Relaxed surfaces of SnPCs (P63mc)

Miller indices refer to the conventional cell with roughly a = 4.1 Å, c = 13.9 Å. A slab's termination, or an adsorbate's site, needn't be the most stable one. Unless it was free, the lattice is the bulk crystal's, which may come from another functional.

A (10-10) slab (8 Cs, 8 P and 8 Sn atoms), relaxed in r2SCAN with the first 10 atoms held:
24
Lattice="4.0965 0 0 0 13.9715 0 0 0 30.5707" pbc="T T F"
P 0 1.225 12.92
Cs 0 10.746 12.92
Cs 2.048 3.761 14.103
P 2.048 8.211 14.103
Sn 0 6.98 15.285
Sn 0 13.966 15.285
P 2.048 1.225 16.468
Cs 2.048 10.746 16.468
Cs 0 3.761 17.65
P 0 8.211 17.65
Cs 2.048 10.138 8.854
Sn 0 13.676 9.054
P 2.048 1.27 9.452
Cs 0 4.092 10.048
P 0 8.019 10.52
Sn 2.048 7.012 11.75
Sn 2.048 13.92 11.805
Sn 2.048 0.026 18.821
Sn 2.048 6.934 18.766
P 0 1.033 20.051
Cs 0 11.077 20.523
P 2.048 8.256 21.119
Sn 0 6.69 21.517
Cs 2.048 3.153 21.716

A (10-10) slab (8 Cs, 8 P and 8 Sn atoms), relaxed in r2SCAN with the first 8 atoms held:
24
Lattice="4.0965 0 0 0 13.9715 0 0 0 29.3881" pbc="T T F"
Sn 0 6.98 12.92
Sn 0 13.966 12.92
P 2.048 1.225 14.103
Cs 2.048 10.746 14.103
Cs 0 3.761 15.285
P 0 8.211 15.285
Sn 2.048 6.98 16.468
Sn 2.048 13.966 16.468
Cs 0 3.997 7.64
P 0 7.543 8.127
Sn 2.048 0.6 9.024
Sn 2.048 6.899 9.492
Cs 0 10.657 9.792
P 0 1.061 10.51
Cs 2.048 3.721 11.702
P 2.048 8.226 11.755
P 0 1.24 17.633
Cs 0 10.707 17.686
P 2.048 8.047 18.879
Cs 2.048 3.672 19.596
Sn 0 13.884 19.896
Sn 0 7.586 20.365
P 2.048 0.558 21.261
Cs 2.048 10.983 21.748

A (0001) slab (4 Cs, 4 P and 4 Sn atoms), relaxed in r2SCAN with the first 4 atoms held:
12
Lattice="4.0965 0 0 0 7.0953 0 0 0 30.3515" pbc="T T F"
P 2.048 1.183 12.64
P 0 4.73 12.64
Cs 0 2.365 15.176
Cs 2.048 5.913 15.176
Cs 2.048 1.08 8.604
Sn 2.048 3.591 11.367
Sn 0 7.065 11.461
Sn 0 0.044 18.29
Sn 2.048 3.49 18.345
P 2.048 5.926 19.451
P 0 2.333 19.595
Cs 0 4.824 21.805

A (21-30) slab (16 Cs, 16 P and 16 Sn atoms), relaxed in r2SCAN:
48
Lattice="10.8383 0 0 0 13.9715 0 0 0 27.1072" pbc="T T F"
Cs 2.707 10.06 8.211
Cs 5.036 3.589 8.417
Sn 0.36 0.13 8.905
P 2.252 1.703 9.032
Cs 0.367 4.745 9.169
P 4.621 7.299 9.286
Cs 9.283 10.449 9.377
Sn 7.054 7.245 9.565
P 9.297 1.639 9.846
Sn 7.403 13.867 10.02
P 0.841 8.327 10.411
Sn 3.175 13.93 10.713
Cs 5.42 10.622 11.135
P 5.532 1.245 11.19
Sn 2.916 7.041 11.203
Cs 7.701 4.052 11.684
P 7.779 8.154 11.885
Sn 9.903 0.166 12.078
Sn 10.22 7.014 12.136
P 1.541 1.031 12.592
Cs 3.744 3.635 12.846
Cs 1.387 10.866 12.771
P 3.881 8.437 13.237
Sn 6.291 0.064 13.471
Sn 6.096 7.05 13.636
P 8.505 1.451 13.87
Cs 0.161 3.881 14.337
Cs 8.642 10.621 14.261
P 0.007 8.016 14.515
Sn 2.167 0.028 14.971
Sn 2.484 7.152 15.029
P 4.608 1.169 15.223
Cs 4.686 11.038 15.423
Sn 9.471 0.055 15.904
P 6.854 8.231 15.917
Cs 6.966 3.636 15.972
Sn 9.211 6.944 16.394
P 0.707 1.342 16.696
Sn 4.983 6.881 17.087
P 3.09 8.625 17.261
Sn 5.333 0.259 17.542
Cs 3.104 3.463 17.73
P 7.766 0.313 17.821
Cs 1.182 11.73 17.938
P 10.135 8.688 18.075
Sn 1.188 7.115 18.203
Cs 7.35 10.574 18.69
Cs 9.68 3.075 18.896

A (10-11) slab (20 Cs, 20 P and 20 Sn atoms), relaxed in r2SCAN with the first 30 atoms held:
60
Lattice="8.193 0 0 2.0483 14.4149 0 0 0 33.5728" pbc="T T F"
P 2.048 6.503 12.724
P 6.145 6.503 12.724
P 4.097 13.565 13.297
P 8.193 13.565 13.297
Sn 4.097 5.019 13.567
Sn 8.193 5.019 13.567
Cs 4.097 1.317 15.067
Cs 8.193 1.317 15.067
Sn 4.097 11.79 15.286
Sn 8.193 11.79 15.286
Cs 2.048 8.378 15.64
Cs 6.145 8.378 15.64
P 4.097 5.63 16.162
P 8.193 5.63 16.162
P 2.048 12.692 16.735
P 6.145 12.692 16.735
Sn 2.048 4.146 17.006
Sn 6.145 4.146 17.006
Cs 2.048 0.443 18.506
Cs 6.145 0.443 18.506
Sn 2.048 10.917 18.725
Sn 6.145 10.917 18.725
Cs 4.097 7.505 19.079
Cs 8.193 7.505 19.079
P 2.048 4.757 19.601
P 6.145 4.757 19.601
P 4.097 11.819 20.174
P 8.193 11.819 20.174
Sn 4.097 3.273 20.444
Sn 8.193 3.273 20.444
Cs 8.194 4.583 7.296
Sn 4.095 13.859 8.231
Sn 8.195 13.854 8.231
Cs 6.136 10.17 8.334
Cs 2.057 10.181 8.351
P 4.096 7.488 9.201
P 8.194 7.522 9.183
P 2.048 14.001 9.78
P 6.145 13.973 9.774
Sn 2.061 6.13 10.059
Sn 6.132 6.132 10.058
Cs 2.072 2.282 11.254
Cs 6.121 2.282 11.252
Sn 6.144 12.544 11.977
Sn 2.049 12.555 11.972
Cs 4.095 9.194 12.159
Cs 8.194 9.195 12.152
Sn 8.193 9.901 22.035
Sn 4.096 9.995 22.089
Cs 2.018 13.702 22.437
Cs 6.175 13.702 22.437
Cs 2.041 6.555 22.915
Cs 6.153 6.569 22.891
P 4.096 3.543 23.046
P 8.194 3.54 23.046
P 2.032 10.383 23.562
P 6.161 10.384 23.562
Sn 2.049 2.551 24.252
Sn 6.144 2.631 24.303
Cs 4.097 10.829 26.12

A (0001) slab (6 Cs, 6 P and 6 Sn atoms), relaxed in r2SCAN with the first 6 atoms held:
18
Lattice="7.0953 0 0 3.5477 6.1448 0 0 0 30.3515" pbc="T T F"
P 4.73 0 12.64
P 1.183 2.048 12.64
P 4.73 4.097 12.64
Cs 2.365 0 15.176
Cs 5.913 2.048 15.176
Cs 2.365 4.097 15.176
Cs 4.73 0 8.604
Sn 0.044 0 11.401
Sn 3.526 2.086 11.401
Sn 7.073 4.058 11.401
Sn 0.018 0 18.464
Sn 3.538 2.064 18.464
Sn 7.086 4.081 18.464
P 2.401 0 19.699
P 5.895 2.017 19.699
P 9.442 4.128 19.699
Cs 1.183 2.048 22.002
Cs 4.73 4.097 22.002
